Relaxed surfaces of CsSc4OsFeTe2 (P4/mmm)

Miller indices refer to the conventional cell with roughly a = 4.6 Å, c = 11.5 Å. A slab's termination, or an adsorbate's site, needn't be the most stable one. Unless it was free, the lattice is the bulk crystal's, which may come from another functional.

A (001) slab with Cs beyond the crystal's formula (Cs2FeOsSc4Te2, net moment 0.5 μB), relaxed in r2SCAN:
10
Lattice="4.6008 0 0 0 4.6008 0 0 0 27.8511" pbc="T T F"
Cs 0 0 8.5
Te 2.3 2.3 10.375
Sc 2.3 0 12.412
Sc 0 2.3 12.412
Os 0 0 13.926
Fe 2.3 2.3 13.926
Sc 2.3 0 15.439
Sc 0 2.3 15.439
Te 2.3 2.3 17.476
Cs 0 0 19.351
